Relaxed structures from a DFT study of W (Im-3m); in shear on (110) along [1-11]

They can include metastable forms, forms that only their symmetry keeps from distorting, and reference structures, such as a clean host or a free molecule. Many lattices were held, and may come from another functional.

The crystal (W), relaxed in r2SCAN with its shear strain held at 1.4% and its other strains free:
{"group": "P-1", "cell": {"a": 2.732, "b": 2.742, "c": 2.743, "alpha": 109.47, "beta": 109.74, "gamma": 108.85}, "sites": [["W", "1a", 0, 0, 0]]}

The crystal (W), relaxed in r2SCAN with its shear strain held at 3.5% and its other strains free:
{"group": "P-1", "cell": {"a": 2.716, "b": 2.741, "c": 2.743, "alpha": 109.49, "beta": 110.13, "gamma": 107.89}, "sites": [["W", "1a", 0, 0, 0]]}

The crystal (W), relaxed in r2SCAN with its shear strain held at 7% and its other strains free:
{"group": "P-1", "cell": {"a": 2.696, "b": 2.735, "c": 2.745, "alpha": 109.49, "beta": 110.81, "gamma": 106.21}, "sites": [["W", "1a", 0, 0, 0]]}

The crystal (W), relaxed in r2SCAN with its shear strain held at 10.5% and its other strains free:
{"group": "P-1", "cell": {"a": 2.682, "b": 2.724, "c": 2.746, "alpha": 109.47, "beta": 111.44, "gamma": 104.45}, "sites": [["W", "1a", 0, 0, 0]]}

The crystal (W), relaxed in r2SCAN with its shear strain held at 14% and its other strains free:
{"group": "P-1", "cell": {"a": 2.674, "b": 2.713, "c": 2.747, "alpha": 109.45, "beta": 112.03, "gamma": 102.65}, "sites": [["W", "1a", 0, 0, 0]]}

The crystal (W), relaxed in r2SCAN with its shear strain held at 21% and its other strains free:
{"group": "P-1", "cell": {"a": 2.673, "b": 2.698, "c": 2.743, "alpha": 109.86, "beta": 113.07, "gamma": 98.88}, "sites": [["W", "1a", 0, 0, 0]]}

The crystal (W), relaxed in r2SCAN with its shear strain held at 17.5% and its other strains free:
{"group": "P-1", "cell": {"a": 2.671, "b": 2.704, "c": 2.743, "alpha": 109.51, "beta": 112.52, "gamma": 100.83}, "sites": [["W", "1a", 0, 0, 0]]}

The crystal (W), relaxed in PBEsol with its shear strain held at 1.4% and its other strains free:
{"group": "P-1", "cell": {"a": 2.72, "b": 2.731, "c": 2.731, "alpha": 109.47, "beta": 109.74, "gamma": 108.85}, "sites": [["W", "1a", 0, 0, 0]]}

The crystal (W), relaxed in PBEsol with its shear strain held at 3.5% and its other strains free:
{"group": "P-1", "cell": {"a": 2.705, "b": 2.729, "c": 2.732, "alpha": 109.48, "beta": 110.15, "gamma": 107.89}, "sites": [["W", "1a", 0, 0, 0]]}

The crystal (W), relaxed in PBEsol with its shear strain held at 7% and its other strains free:
{"group": "P-1", "cell": {"a": 2.686, "b": 2.723, "c": 2.733, "alpha": 109.47, "beta": 110.83, "gamma": 106.22}, "sites": [["W", "1a", 0, 0, 0]]}

The crystal (W), relaxed in PBEsol with its shear strain held at 10.5% and its other strains free:
{"group": "P-1", "cell": {"a": 2.672, "b": 2.714, "c": 2.734, "alpha": 109.47, "beta": 111.48, "gamma": 104.46}, "sites": [["W", "1a", 0, 0, 0]]}

The crystal (W), relaxed in PBEsol with its shear strain held at 14% and its other strains free:
{"group": "P-1", "cell": {"a": 2.664, "b": 2.704, "c": 2.735, "alpha": 109.49, "beta": 112.1, "gamma": 102.65}, "sites": [["W", "1a", 0, 0, 0]]}

The crystal (W), relaxed in PBEsol with its shear strain held at 21% and its other strains free:
{"group": "P-1", "cell": {"a": 2.665, "b": 2.69, "c": 2.73, "alpha": 109.96, "beta": 113.21, "gamma": 98.87}, "sites": [["W", "1a", 0, 0, 0]]}

The crystal (W), relaxed in PBEsol with its shear strain held at 17.5% and its other strains free:
{"group": "P-1", "cell": {"a": 2.662, "b": 2.696, "c": 2.733, "alpha": 109.62, "beta": 112.66, "gamma": 100.8}, "sites": [["W", "1a", 0, 0, 0]]}

The crystal (W), relaxed in RPBE with its shear strain held at 1.4% and its other strains free:
{"group": "P-1", "cell": {"a": 2.757, "b": 2.767, "c": 2.768, "alpha": 109.47, "beta": 109.75, "gamma": 108.85}, "sites": [["W", "1a", 0, 0, 0]]}

The crystal (W), relaxed in RPBE with its shear strain held at 3.5% and its other strains free:
{"group": "P-1", "cell": {"a": 2.742, "b": 2.765, "c": 2.768, "alpha": 109.48, "beta": 110.16, "gamma": 107.88}, "sites": [["W", "1a", 0, 0, 0]]}

The crystal (W), relaxed in RPBE with its shear strain held at 7% and its other strains free:
{"group": "P-1", "cell": {"a": 2.722, "b": 2.76, "c": 2.77, "alpha": 109.48, "beta": 110.86, "gamma": 106.21}, "sites": [["W", "1a", 0, 0, 0]]}

The crystal (W), relaxed in RPBE with its shear strain held at 10.5% and its other strains free:
{"group": "P-1", "cell": {"a": 2.708, "b": 2.751, "c": 2.771, "alpha": 109.49, "beta": 111.51, "gamma": 104.45}, "sites": [["W", "1a", 0, 0, 0]]}

The crystal (W), relaxed in RPBE with its shear strain held at 14% and its other strains free:
{"group": "P-1", "cell": {"a": 2.701, "b": 2.74, "c": 2.772, "alpha": 109.53, "beta": 112.14, "gamma": 102.63}, "sites": [["W", "1a", 0, 0, 0]]}

The crystal (W), relaxed in RPBE with its shear strain held at 21% and its other strains free:
{"group": "P-1", "cell": {"a": 2.702, "b": 2.727, "c": 2.768, "alpha": 110.05, "beta": 113.24, "gamma": 98.82}, "sites": [["W", "1a", 0, 0, 0]]}

The crystal (W), relaxed in RPBE with its shear strain held at 19.25% and its other strains free:
{"group": "P-1", "cell": {"a": 2.7, "b": 2.73, "c": 2.767, "alpha": 109.79, "beta": 112.94, "gamma": 99.84}, "sites": [["W", "1a", 0, 0, 0]]}

The crystal (W), relaxed in RPBE with its shear strain held at 17.5% and its other strains free:
{"group": "P-1", "cell": {"a": 2.699, "b": 2.732, "c": 2.769, "alpha": 109.65, "beta": 112.67, "gamma": 100.79}, "sites": [["W", "1a", 0, 0, 0]]}
